Relaxed structures: Fm-3m RbBr(100) on R-3m Cs2O(0001)

3 cells of RbBr(100) on 5 of Cs2O(0001), with [001] along [10-10]; the film is strained by +5.0% and +1.0% in the plane and −0.4% along its normal. The learned potential PET-MAD placed the film on the substrate, for up to three pairs of terminations. DFT then relaxed up to 6 Å on each side of the interface, with the rest of the substrate held and the rest of the film rigid, and the same atoms of each slab alone.

The interface (18 Br, 30 Cs, 15 O and 18 Rb atoms), relaxed in r2SCAN+rVV10:
81
Lattice="0 7.1961 0 -10.3866 -3.598 0 0 0 50.4" pbc="T T F"
Cs -10.381 -3.596 7.039
Cs -8.304 0.002 7.039
Cs -4.149 0.002 7.039
Cs -6.226 3.6 7.039
Cs -2.072 3.6 7.039
O -6.233 -1.184 8.59
O -8.311 2.414 8.59
O -4.156 2.414 8.59
O -0.001 2.414 8.59
O -2.079 6.012 8.59
Cs -8.302 -2.397 10.057
Cs -10.379 1.201 10.057
Cs -6.225 1.201 10.057
Cs -2.07 1.201 10.057
Cs -4.147 4.799 10.057
Cs -6.232 -1.199 13.372
Cs -8.309 2.399 13.372
Cs -4.155 2.399 13.372
Cs 0 2.399 13.372
Cs -2.077 5.997 13.372
O -8.309 -2.399 14.889
O -6.232 1.199 14.889
O -2.077 1.199 14.889
O -4.155 4.797 14.889
O 0 4.797 14.889
Cs -8.309 0 16.405
Cs -4.155 0 16.405
Cs 0 0 16.405
Cs -6.232 3.598 16.405
Cs -2.077 3.598 16.405
Cs -8.348 -2.419 19.729
Cs -6.237 1.175 19.712
Cs -4.108 4.767 19.736
Cs -2.054 1.207 19.76
Cs -0.029 4.787 19.765
O -8.325 -0.009 21.213
O -4.141 -0.011 21.195
O -6.233 3.595 21.162
O -10.379 3.563 21.289
O -2.085 3.562 21.331
Cs -6.228 -1.283 22.692
Cs -8.291 2.359 22.749
Cs -10.377 -1.17 22.781
Cs -4.184 2.347 22.754
Cs -2.08 6.044 22.772
Rb -9.682 -3.11 26.248
Br -6.216 4.055 26.21
Rb -2.748 4.083 26.237
Br -9.671 0.519 26.252
Rb -6.216 0.493 26.254
Br -2.759 0.518 26.252
Br -9.677 -3.125 29.629
Rb -9.68 0.473 29.639
Br -6.217 0.461 29.632
Rb -2.754 0.472 29.638
Rb -6.216 4.06 29.622
Br -2.756 4.07 29.625
Rb -9.679 -3.132 33.038
Br -9.679 0.466 33.038
Rb -6.217 0.466 33.038
Br -2.755 0.466 33.038
Br -6.217 4.064 33.038
Rb -2.755 4.064 33.038
Br -9.679 -3.132 36.453
Rb -9.679 0.466 36.453
Br -6.217 0.466 36.453
Rb -2.755 0.466 36.453
Rb -6.217 4.064 36.453
Br -2.755 4.064 36.453
Rb -9.667 -3.124 39.879
Br -9.684 0.463 39.873
Rb -6.205 0.474 39.879
Br -2.76 0.463 39.873
Br -6.222 4.061 39.873
Rb -2.743 4.072 39.879
Br -9.679 -3.135 43.281
Rb -9.678 0.465 43.277
Br -6.217 0.463 43.281
Rb -2.754 0.465 43.277
Rb -6.216 4.063 43.277
Br -2.755 4.061 43.281

The strained slab of Fm-3m RbBr(100) alone (18 Br and 18 Rb atoms), relaxed in r2SCAN+rVV10:
36
Lattice="0 7.1961 0 -10.3866 -3.598 0 0 0 30.24" pbc="T T F"
Rb -9.698 -3.128 6.59
Br -9.7 0.468 6.576
Rb -6.234 0.465 6.584
Br -2.774 0.473 6.583
Br -6.234 4.061 6.583
Rb -2.775 4.063 6.585
Br -9.691 -3.137 9.989
Rb -9.682 0.465 9.974
Br -6.223 0.46 9.985
Rb -2.758 0.457 9.98
Rb -6.221 4.052 9.976
Br -2.762 4.061 9.986
Rb -9.684 -3.158 13.422
Br -9.684 0.44 13.422
Rb -6.221 0.44 13.422
Br -2.759 0.44 13.422
Br -6.221 4.038 13.422
Rb -2.759 4.038 13.422
Br -9.684 -3.158 16.836
Rb -9.684 0.44 16.836
Br -6.221 0.44 16.836
Rb -2.759 0.44 16.836
Rb -6.221 4.038 16.836
Br -2.759 4.038 16.836
Rb -9.672 -3.149 20.263
Br -9.689 0.438 20.257
Rb -6.21 0.449 20.263
Br -2.764 0.438 20.257
Br -6.226 4.036 20.257
Rb -2.748 4.047 20.263
Br -9.684 -3.16 23.664
Rb -9.683 0.44 23.661
Br -6.222 0.438 23.664
Rb -2.759 0.44 23.661
Rb -6.221 4.038 23.661
Br -2.76 4.036 23.664
